Relaxed structures: Fddd Sc2Te3(001) on R3m BaTiO3(11-20)

1 cell of Sc2Te3(001) on 2 of BaTiO3(11-20), with [1-10] along [2-201]; the film is strained by −3.0% and −3.2% in the plane and +1.7% along its normal. The learned potential PET-MAD placed the film on the substrate, for up to three pairs of terminations. DFT then relaxed up to 6 Å on each side of the interface, with the rest of the substrate held and the rest of the film rigid, and the same atoms of each slab alone.

The interface (14 Ba, 42 O, 16 Sc, 24 Te and 14 Ti atoms), relaxed in r2SCAN+rVV10:
110
Lattice="-3.9862 5.6645 0 -4.0169 -5.6645 0 0 0 57.6" pbc="T T F"
O -6.043 -1.433 6.746
O -2.042 -1.433 6.746
Ba -4.021 -0.022 7.779
Ba -0.019 -0.022 7.779
O -4.058 -2.998 7.922
O -4.043 2.667 7.922
Ti -6.014 -2.634 8.002
Ti -2.012 -2.634 8.002
O -6.046 1.244 9.262
O -2.044 1.244 9.262
O -6.048 -1.506 9.413
O -2.047 -1.506 9.413
O -4.078 -0.052 10.724
O -0.076 -0.052 10.724
Ti -5.945 0.079 10.72
Ti -1.943 0.079 10.72
Ba -4.012 -2.841 10.776
Ba -3.997 2.823 10.776
O -6.042 1.338 12.141
O -2.04 1.338 12.141
O -6.049 -1.495 12.177
O -2.048 -1.495 12.177
O -4.077 -2.893 13.572
Ti -5.972 -2.778 13.572
Ti -1.97 -2.778 13.572
Ba -4.004 -0.004 13.572
Ba -0.003 -0.004 13.572
O -4.062 2.771 13.572
O -6.049 -1.495 14.968
O -2.048 -1.495 14.968
O -6.042 1.338 15.003
O -2.04 1.338 15.003
Ba -4.012 -2.836 16.399
O -4.07 -0.061 16.399
O -0.068 -0.061 16.399
Ti -5.964 0.054 16.399
Ti -1.962 0.054 16.399
Ba -3.997 2.829 16.399
O -6.049 -1.495 17.83
O -2.048 -1.495 17.83
O -6.042 1.338 17.795
O -2.04 1.338 17.795
O -4.077 -2.893 19.226
Ti -5.972 -2.778 19.226
Ti -1.97 -2.778 19.226
Ba -4.004 -0.004 19.226
Ba -0.003 -0.004 19.226
O -4.062 2.771 19.226
O -6.048 -1.491 20.602
O -2.051 -1.509 20.605
O -6.042 1.333 20.696
O -2.039 1.343 20.679
Ba -4.022 -2.86 22.033
Ba -3.985 2.807 22.027
O -4.084 -0.071 22.073
O -0.075 -0.069 22.072
Ti -5.947 0.029 22.071
Ti -1.945 0.066 22.074
O -6.051 -1.527 23.374
O -2.044 -1.541 23.407
O -2.055 1.222 23.514
O -6.048 1.263 23.559
Ti -1.98 -2.751 24.735
O -4.054 -2.949 24.819
Ti -5.971 -2.661 24.849
O -4.089 2.715 24.824
Ba -4.021 -0.011 25.01
Ba -0.008 -0.012 25.006
O -6.046 -1.416 26.025
O -2.053 -1.455 26.109
Te -2.026 1.405 27.746
Te -6.029 1.318 27.768
Sc -2.038 -1.504 28.023
Sc -4.047 -4.311 29.843
Sc -4.023 1.355 29.816
Te -4.155 -1.47 29.925
Te -3.901 4.181 29.922
Te -6.016 1.316 31.945
Te -2.038 1.393 31.949
Sc -2.033 -1.478 31.951
Te -4.049 -1.431 34.042
Te -4.006 4.136 34.042
Sc -4.038 -4.312 34.071
Sc -2.035 -1.48 36.122
Te -5.971 1.347 36.14
Te -2.074 1.354 36.141
Sc -6.034 -1.484 36.161
Sc -4.037 -4.315 38.211
Te -4.02 -1.434 38.242
Te -4.036 4.138 38.242
Te -2.043 1.31 40.329
Te -6.011 1.398 40.331
Sc -6.032 -1.482 40.359
Sc -4.042 -4.314 42.41
Te -3.98 -1.483 42.43
Te -4.067 4.187 42.429
Sc -4.027 1.353 42.452
Sc -6.033 -1.479 44.501
Te -2.011 1.304 44.531
Te -6.043 1.402 44.531
Te -4.026 -1.512 46.623
Sc -4.025 1.354 46.56
Te -4.025 4.219 46.623
Te -1.879 1.347 48.563
Te -6.167 1.358 48.569
Sc -6.035 -1.477 48.784
Sc -2.034 -1.48 48.794
Sc -4.022 1.358 50.322
Te -4.036 -1.375 50.885
Te -4.019 4.085 50.888

The strained slab of Fddd Sc2Te3(001) alone (16 Sc and 24 Te atoms), relaxed in r2SCAN+rVV10:
40
Lattice="-3.9862 5.6645 0 -4.0169 -5.6645 0 0 0 38.4" pbc="T T F"
Te -2.021 1.228 7.587
Te -6.019 1.452 7.588
Sc -2.026 -1.492 8.107
Sc -4.035 -4.324 9.702
Sc -4.019 1.34 9.681
Te -4.161 -1.485 9.888
Te -3.88 4.165 9.89
Te -6.02 1.302 11.848
Te -2.021 1.378 11.849
Sc -2.029 -1.492 11.913
Sc -4.034 -4.325 13.987
Te -4.045 -1.443 13.958
Te -4.002 4.124 13.958
Sc -2.03 -1.492 16.038
Sc -6.03 -1.496 16.077
Te -5.967 1.335 16.056
Te -2.07 1.342 16.057
Sc -4.033 -4.327 18.127
Te -4.016 -1.447 18.158
Te -4.032 4.126 18.158
Te -2.039 1.297 20.245
Te -6.007 1.385 20.247
Sc -6.028 -1.494 20.275
Sc -4.038 -4.326 22.326
Te -3.976 -1.495 22.346
Te -4.062 4.175 22.345
Sc -4.023 1.341 22.367
Sc -6.029 -1.491 24.417
Te -2.007 1.292 24.447
Te -6.038 1.389 24.446
Te -4.022 -1.525 26.539
Sc -4.021 1.342 26.476
Te -4.021 4.207 26.539
Te -6.163 1.345 28.485
Te -1.875 1.335 28.479
Sc -6.031 -1.489 28.699
Sc -2.03 -1.492 28.71
Sc -4.018 1.345 30.238
Te -4.032 -1.387 30.801
Te -4.015 4.073 30.804
